Relaxed structures: P63/mmc MoTe2(0001) on Pna21 ZnCl2(010)

10 cells of MoTe2(0001) on 3 of ZnCl2(010), with [1-100] along [100]; the film is strained by +3.7% and +2.5% in the plane and −1.8% along its normal. The learned potential PET-MAD placed the film on the substrate, for up to three pairs of terminations. DFT then relaxed up to 6 Å on each side of the interface, with the rest of the substrate held and the rest of the film rigid, and the same atoms of each slab alone.

The interface (60 Cl, 40 Mo, 80 Te and 30 Zn atoms), relaxed in r2SCAN+rVV10:
210
Lattice="0 6.3673 0 -18.1675 0 0 0 0 60.48" pbc="T T F"
Cl -14.243 2.832 7.757
Cl -8.187 2.832 7.757
Cl -2.131 2.832 7.757
Cl -17.302 0.463 7.997
Cl -11.246 0.463 7.997
Cl -5.19 0.463 7.997
Zn -15.22 1.141 8.525
Zn -9.164 1.141 8.525
Zn -3.108 1.141 8.525
Zn -18.159 5.844 9.859
Zn -12.103 5.844 9.859
Zn -6.047 5.844 9.859
Cl -14.373 5.902 9.864
Cl -8.317 5.902 9.864
Cl -2.261 5.902 9.864
Cl -17.389 3.71 9.956
Cl -11.333 3.71 9.956
Cl -5.277 3.71 9.956
Cl -17.403 0.525 11.747
Cl -11.347 0.525 11.747
Cl -5.291 0.525 11.747
Cl -14.388 2.723 11.806
Zn -12.111 2.659 11.81
Cl -8.332 2.723 11.806
Zn -6.055 2.659 11.81
Cl -2.277 2.723 11.806
Zn 0.001 2.659 11.81
Cl -17.424 3.648 13.715
Cl -11.368 3.648 13.715
Cl -5.312 3.648 13.715
Zn -15.151 3.723 13.701
Zn -9.095 3.723 13.701
Zn -3.039 3.723 13.701
Cl -14.386 5.857 13.722
Cl -8.33 5.857 13.722
Cl -2.274 5.857 13.722
Cl -17.424 0.464 15.575
Zn -15.151 0.539 15.588
Cl -11.368 0.464 15.575
Zn -9.095 0.539 15.588
Cl -5.312 0.464 15.575
Zn -3.039 0.539 15.588
Cl -14.386 2.673 15.568
Cl -8.33 2.673 15.568
Cl -2.274 2.673 15.568
Cl -17.414 3.694 17.487
Cl -11.358 3.694 17.487
Cl -5.302 3.694 17.487
Zn -12.123 5.828 17.467
Zn -6.067 5.828 17.467
Zn -0.012 5.828 17.467
Cl -14.396 5.903 17.48
Cl -8.34 5.903 17.48
Cl -2.284 5.903 17.48
Cl -17.414 0.51 19.333
Cl -11.358 0.51 19.333
Cl -5.302 0.51 19.333
Cl -14.396 2.719 19.34
Cl -8.34 2.719 19.34
Cl -2.284 2.719 19.34
Zn -12.123 2.644 19.353
Zn -6.067 2.644 19.353
Zn -0.012 2.644 19.353
Cl -11.371 3.649 21.246
Zn -9.1 3.738 21.221
Cl -5.304 3.651 21.242
Zn -3.029 3.705 21.246
Cl -8.326 5.868 21.248
Cl -17.424 3.632 21.258
Zn -15.149 3.675 21.26
Cl -14.404 5.822 21.303
Cl -2.251 5.838 21.294
Cl -5.318 0.458 23.134
Zn -9.098 0.571 23.113
Cl -14.355 2.628 23.106
Cl -8.285 2.686 23.05
Cl -2.253 2.653 23.098
Cl -11.36 0.444 23.153
Zn -15.134 0.492 23.2
Zn -3.052 0.531 23.15
Cl -17.407 0.497 23.259
Zn -12.158 5.201 24.516
Zn -6.2 5.235 24.459
Zn -0.146 5.289 24.591
Cl -14.244 5.848 25.029
Cl -2.257 5.893 25.025
Cl -8.254 5.968 24.981
Cl -11.155 3.433 25.081
Cl -5.271 3.447 25.081
Cl -17.283 3.556 25.209
Te -17.344 1.689 28.445
Te -13.717 1.717 28.427
Te -10.075 1.704 28.428
Te -6.447 1.7 28.435
Te -2.814 1.716 28.429
Te -11.907 4.918 28.44
Te -4.625 4.913 28.446
Te -15.534 4.896 28.452
Te -8.257 4.881 28.456
Te -0.991 4.898 28.452
Mo -15.529 2.776 30.193
Mo -11.896 2.781 30.177
Mo -8.263 2.765 30.195
Mo -4.63 2.781 30.185
Mo -0.996 2.773 30.189
Mo -17.344 5.954 30.211
Mo -13.719 5.971 30.199
Mo -10.081 5.963 30.194
Mo -6.444 5.961 30.204
Mo -2.81 5.97 30.198
Te -13.707 1.721 31.946
Te -10.086 1.712 31.945
Te -2.815 1.719 31.947
Te -11.898 4.894 31.943
Te -17.347 1.712 31.953
Te -6.442 1.713 31.951
Te -15.525 4.89 31.959
Te -8.266 4.888 31.952
Te -4.625 4.894 31.952
Te -1 4.889 31.955
Te -15.528 2.787 35.36
Te -11.895 2.787 35.36
Te -8.261 2.787 35.36
Te -4.628 2.787 35.36
Te -0.994 2.787 35.36
Te -17.345 5.971 35.36
Te -13.711 5.971 35.36
Te -10.078 5.971 35.36
Te -6.444 5.971 35.36
Te -2.811 5.971 35.36
Mo -17.345 1.721 37.124
Mo -13.712 1.721 37.124
Mo -10.078 1.721 37.124
Mo -6.445 1.721 37.124
Mo -2.811 1.721 37.124
Mo -15.528 4.904 37.124
Mo -11.895 4.904 37.124
Mo -8.261 4.904 37.124
Mo -4.628 4.904 37.124
Mo -0.994 4.904 37.124
Te -15.529 2.788 38.887
Te -11.895 2.788 38.887
Te -8.262 2.788 38.887
Te -4.628 2.788 38.887
Te -0.995 2.788 38.887
Te -17.345 5.971 38.887
Te -13.712 5.971 38.887
Te -10.078 5.971 38.887
Te -6.445 5.971 38.887
Te -2.811 5.971 38.887
Te -17.344 1.719 42.337
Te -13.71 1.719 42.337
Te -10.077 1.719 42.337
Te -6.443 1.719 42.337
Te -2.81 1.719 42.337
Te -15.527 4.903 42.337
Te -11.893 4.903 42.337
Te -8.26 4.903 42.337
Te -4.627 4.903 42.337
Te -0.993 4.903 42.337
Mo -15.527 2.785 44.102
Mo -11.894 2.785 44.102
Mo -8.26 2.785 44.102
Mo -4.627 2.785 44.102
Mo -0.993 2.785 44.102
Mo -17.344 5.969 44.102
Mo -13.71 5.969 44.102
Mo -10.077 5.969 44.102
Mo -6.444 5.969 44.102
Mo -2.81 5.969 44.102
Te -17.345 1.721 45.865
Te -13.711 1.721 45.865
Te -10.078 1.721 45.865
Te -6.444 1.721 45.865
Te -2.811 1.721 45.865
Te -15.528 4.904 45.865
Te -11.894 4.904 45.865
Te -8.261 4.904 45.865
Te -4.627 4.904 45.865
Te -0.994 4.904 45.865
Te -15.532 2.798 49.232
Te -11.898 2.798 49.232
Te -8.265 2.798 49.232
Te -4.631 2.798 49.232
Te -0.998 2.798 49.232
Te -17.348 5.982 49.232
Te -13.715 5.982 49.232
Te -10.081 5.982 49.232
Te -6.448 5.982 49.232
Te -2.814 5.982 49.232
Mo -17.349 1.732 50.991
Mo -13.716 1.732 50.991
Mo -10.082 1.732 50.991
Mo -6.449 1.732 50.991
Mo -2.815 1.732 50.991
Mo -15.533 4.915 50.991
Mo -11.899 4.915 50.991
Mo -8.266 4.915 50.991
Mo -4.632 4.915 50.991
Mo -0.999 4.915 50.991
Te -15.531 2.799 52.749
Te -11.898 2.799 52.749
Te -8.264 2.799 52.749
Te -4.631 2.799 52.749
Te -0.997 2.799 52.749
Te -17.348 5.983 52.749
Te -13.715 5.983 52.749
Te -10.081 5.983 52.749
Te -6.448 5.983 52.749
Te -2.814 5.983 52.749

The strained slab of P63/mmc MoTe2(0001) alone (40 Mo and 80 Te atoms), relaxed in r2SCAN+rVV10:
120
Lattice="0 6.3673 0 -18.1675 0 0 0 0 38.4" pbc="T T F"
Te -17.347 1.711 7.031
Te -13.714 1.711 7.031
Te -10.081 1.71 7.032
Te -6.446 1.71 7.032
Te -2.812 1.71 7.031
Te -15.531 4.894 7.031
Te -11.898 4.894 7.032
Te -8.263 4.894 7.032
Te -4.628 4.894 7.032
Te -0.995 4.894 7.031
Mo -15.531 2.777 8.784
Mo -11.898 2.777 8.784
Mo -8.263 2.776 8.784
Mo -4.629 2.776 8.784
Mo -0.995 2.777 8.784
Mo -17.347 5.961 8.784
Mo -13.714 5.961 8.784
Mo -10.08 5.96 8.784
Mo -6.446 5.96 8.784
Mo -2.812 5.961 8.784
Te -17.347 1.711 10.539
Te -13.714 1.711 10.539
Te -10.08 1.71 10.538
Te -6.446 1.71 10.538
Te -2.812 1.711 10.538
Te -15.531 4.895 10.539
Te -11.898 4.894 10.538
Te -8.263 4.894 10.538
Te -4.628 4.894 10.538
Te -0.995 4.895 10.539
Te -15.529 2.787 13.952
Te -11.895 2.787 13.952
Te -8.262 2.787 13.952
Te -4.628 2.787 13.952
Te -0.995 2.787 13.952
Te -17.346 5.971 13.952
Te -13.712 5.971 13.952
Te -10.079 5.971 13.952
Te -6.445 5.971 13.952
Te -2.812 5.971 13.952
Mo -17.346 1.721 15.716
Mo -13.712 1.721 15.716
Mo -10.079 1.721 15.716
Mo -6.445 1.721 15.716
Mo -2.812 1.721 15.716
Mo -15.529 4.904 15.716
Mo -11.896 4.904 15.716
Mo -8.262 4.904 15.716
Mo -4.628 4.904 15.716
Mo -0.995 4.904 15.716
Te -15.529 2.788 17.479
Te -11.896 2.788 17.479
Te -8.262 2.788 17.479
Te -4.629 2.788 17.479
Te -0.995 2.788 17.479
Te -17.346 5.971 17.479
Te -13.713 5.971 17.479
Te -10.079 5.971 17.479
Te -6.446 5.971 17.479
Te -2.812 5.971 17.479
Te -17.345 1.719 20.929
Te -13.711 1.719 20.929
Te -10.078 1.719 20.929
Te -6.444 1.719 20.929
Te -2.811 1.719 20.929
Te -15.528 4.903 20.929
Te -11.894 4.903 20.929
Te -8.261 4.903 20.929
Te -4.627 4.903 20.929
Te -0.994 4.903 20.929
Mo -15.528 2.785 22.694
Mo -11.894 2.785 22.694
Mo -8.261 2.785 22.694
Mo -4.627 2.785 22.694
Mo -0.994 2.785 22.694
Mo -17.345 5.969 22.694
Mo -13.711 5.969 22.694
Mo -10.078 5.969 22.694
Mo -6.444 5.969 22.694
Mo -2.811 5.969 22.694
Te -17.345 1.721 24.457
Te -13.712 1.721 24.457
Te -10.078 1.721 24.457
Te -6.445 1.721 24.457
Te -2.811 1.721 24.457
Te -15.528 4.904 24.457
Te -11.895 4.904 24.457
Te -8.261 4.904 24.457
Te -4.628 4.904 24.457
Te -0.994 4.904 24.457
Te -15.532 2.798 27.824
Te -11.899 2.798 27.824
Te -8.265 2.798 27.824
Te -4.632 2.798 27.824
Te -0.998 2.798 27.824
Te -17.349 5.981 27.824
Te -13.716 5.981 27.824
Te -10.082 5.981 27.824
Te -6.449 5.981 27.824
Te -2.815 5.981 27.824
Mo -17.35 1.731 29.583
Mo -13.717 1.731 29.583
Mo -10.083 1.731 29.583
Mo -6.45 1.731 29.583
Mo -2.816 1.731 29.583
Mo -15.533 4.915 29.583
Mo -11.9 4.915 29.583
Mo -8.266 4.915 29.583
Mo -4.633 4.915 29.583
Mo -0.999 4.915 29.583
Te -15.532 2.799 31.341
Te -11.899 2.799 31.341
Te -8.265 2.799 31.341
Te -4.631 2.799 31.341
Te -0.998 2.799 31.341
Te -17.349 5.983 31.341
Te -13.715 5.983 31.341
Te -10.082 5.983 31.341
Te -6.448 5.983 31.341
Te -2.815 5.983 31.341

The interface (60 Cl, 40 Mo, 80 Te and 30 Zn atoms), relaxed in r2SCAN+rVV10:
210
Lattice="0 6.3673 0 -18.1675 0 0 0 0 60.48" pbc="T T F"
Cl -17.382 3.21 7.559
Cl -11.326 3.21 7.559
Cl -5.27 3.21 7.559
Cl -14.461 5.823 8.082
Cl -8.405 5.823 8.082
Cl -2.35 5.823 8.082
Zn -15.59 3.917 8.399
Zn -9.534 3.917 8.399
Zn -3.478 3.917 8.399
Cl -17.403 0.401 9.942
Cl -11.348 0.401 9.942
Cl -5.292 0.401 9.942
Zn -15.126 0.617 9.936
Zn -9.07 0.617 9.936
Zn -3.014 0.617 9.936
Cl -14.342 2.721 9.867
Cl -8.287 2.721 9.867
Cl -2.231 2.721 9.867
Cl -14.382 5.943 11.828
Cl -8.326 5.943 11.828
Cl -2.27 5.943 11.828
Cl -17.418 3.685 11.886
Cl -11.362 3.685 11.886
Cl -5.306 3.685 11.886
Zn -18.163 5.832 11.863
Zn -12.107 5.832 11.863
Zn -6.051 5.832 11.863
Cl -17.414 0.51 13.738
Cl -11.358 0.51 13.738
Cl -5.302 0.51 13.738
Cl -14.396 2.719 13.745
Cl -8.34 2.719 13.745
Cl -2.284 2.719 13.745
Zn -12.123 2.644 13.759
Zn -6.067 2.644 13.759
Zn -0.012 2.644 13.759
Zn -15.151 3.723 15.638
Zn -9.095 3.723 15.638
Zn -3.039 3.723 15.638
Cl -17.424 3.648 15.651
Cl -11.368 3.648 15.651
Cl -5.312 3.648 15.651
Cl -14.386 5.857 15.658
Cl -8.33 5.857 15.658
Cl -2.274 5.857 15.658
Cl -17.424 0.464 17.511
Zn -15.151 0.539 17.524
Cl -11.368 0.464 17.511
Zn -9.095 0.539 17.524
Cl -5.312 0.464 17.511
Zn -3.039 0.539 17.524
Cl -14.386 2.673 17.504
Cl -8.33 2.673 17.504
Cl -2.274 2.673 17.504
Cl -17.414 3.694 19.423
Cl -11.358 3.694 19.423
Cl -5.302 3.694 19.423
Zn -12.123 5.828 19.403
Zn -6.067 5.828 19.403
Zn -0.012 5.828 19.403
Cl -14.396 5.903 19.416
Cl -8.34 5.903 19.416
Cl -2.284 5.903 19.416
Cl -11.265 0.558 21.201
Zn -12.235 2.629 21.223
Cl -17.466 0.505 21.291
Cl -5.331 0.489 21.303
Zn -18.128 2.676 21.333
Cl -14.467 2.695 21.347
Zn -5.991 2.662 21.328
Cl -8.285 2.768 21.389
Cl -2.254 2.819 21.411
Cl -14.173 5.872 22.711
Cl -11.419 3.46 23.195
Cl -17.395 3.64 23.241
Cl -5.283 3.645 23.238
Zn -9.161 3.699 23.242
Zn -3.003 3.841 23.297
Zn -15.135 3.909 23.278
Cl -8.572 5.854 23.543
Cl -2.149 5.911 23.572
Zn -14.244 0.554 24.746
Zn -10.027 0.731 24.746
Zn -3.456 0.757 24.987
Cl -14.229 2.786 25.044
Cl -8.771 2.513 25.185
Cl -2.373 2.694 25.186
Cl -5.437 0.12 25.354
Cl -11.95 6.319 25.392
Cl -15.907 5.832 25.628
Te -17.656 0.914 28.61
Te -14.026 0.912 28.635
Te -10.377 0.924 28.643
Te -6.789 0.928 28.619
Te -3.121 0.905 28.596
Te -15.844 4.067 28.638
Te -12.211 4.092 28.623
Te -8.581 4.114 28.63
Te -4.955 4.099 28.592
Te -1.294 4.101 28.604
Mo -4.95 1.983 30.346
Mo -3.13 5.153 30.347
Mo -15.851 1.963 30.39
Mo -12.209 1.983 30.385
Mo -8.573 1.996 30.393
Mo -1.307 1.98 30.357
Mo -17.662 5.165 30.372
Mo -14.026 5.154 30.379
Mo -10.397 5.167 30.385
Mo -6.757 5.176 30.369
Te -17.677 0.909 32.134
Te -14.027 0.905 32.14
Te -10.392 0.919 32.142
Te -6.747 0.923 32.13
Te -3.132 0.908 32.098
Te -15.85 4.092 32.135
Te -12.213 4.098 32.141
Te -8.569 4.117 32.14
Te -4.938 4.094 32.11
Te -1.318 4.095 32.115
Te -15.843 1.989 35.538
Te -12.21 1.989 35.538
Te -8.576 1.989 35.538
Te -4.942 1.989 35.538
Te -1.309 1.989 35.538
Te -17.66 5.172 35.538
Te -14.026 5.172 35.538
Te -10.393 5.172 35.538
Te -6.759 5.172 35.538
Te -3.126 5.172 35.538
Mo -17.66 0.922 37.302
Mo -14.027 0.922 37.302
Mo -10.393 0.922 37.302
Mo -6.76 0.922 37.302
Mo -3.126 0.922 37.302
Mo -15.843 4.106 37.302
Mo -12.21 4.106 37.302
Mo -8.576 4.106 37.302
Mo -4.943 4.106 37.302
Mo -1.309 4.106 37.302
Te -15.844 1.989 39.065
Te -12.21 1.989 39.065
Te -8.577 1.989 39.065
Te -4.943 1.989 39.065
Te -1.31 1.989 39.065
Te -17.66 5.173 39.065
Te -14.027 5.173 39.065
Te -10.393 5.173 39.065
Te -6.76 5.173 39.065
Te -3.126 5.173 39.065
Te -17.659 0.921 42.515
Te -14.025 0.921 42.515
Te -10.392 0.921 42.515
Te -6.758 0.921 42.515
Te -3.125 0.921 42.515
Te -15.842 4.104 42.515
Te -12.209 4.104 42.515
Te -8.575 4.104 42.515
Te -4.942 4.104 42.515
Te -1.308 4.104 42.515
Mo -15.842 1.987 44.28
Mo -12.209 1.987 44.28
Mo -8.575 1.987 44.28
Mo -4.942 1.987 44.28
Mo -1.308 1.987 44.28
Mo -17.659 5.171 44.28
Mo -14.025 5.171 44.28
Mo -10.392 5.171 44.28
Mo -6.758 5.171 44.28
Mo -3.125 5.171 44.28
Te -17.66 0.922 46.044
Te -14.026 0.922 46.044
Te -10.393 0.922 46.044
Te -6.759 0.922 46.044
Te -3.126 0.922 46.044
Te -15.843 4.106 46.044
Te -12.209 4.106 46.044
Te -8.576 4.106 46.044
Te -4.942 4.106 46.044
Te -1.309 4.106 46.044
Te -15.847 2 49.411
Te -12.213 2 49.411
Te -8.58 2 49.411
Te -4.946 2 49.411
Te -1.313 2 49.411
Te -17.663 5.183 49.411
Te -14.03 5.183 49.411
Te -10.396 5.183 49.411
Te -6.763 5.183 49.411
Te -3.129 5.183 49.411
Mo -17.664 0.933 51.169
Mo -14.031 0.933 51.169
Mo -10.397 0.933 51.169
Mo -6.764 0.933 51.169
Mo -3.13 0.933 51.169
Mo -15.848 4.117 51.169
Mo -12.214 4.117 51.169
Mo -8.581 4.117 51.169
Mo -4.947 4.117 51.169
Mo -1.314 4.117 51.169
Te -15.846 2.001 52.927
Te -12.213 2.001 52.927
Te -8.579 2.001 52.927
Te -4.946 2.001 52.927
Te -1.312 2.001 52.927
Te -17.663 5.184 52.927
Te -14.03 5.184 52.927
Te -10.396 5.184 52.927
Te -6.763 5.184 52.927
Te -3.129 5.184 52.927
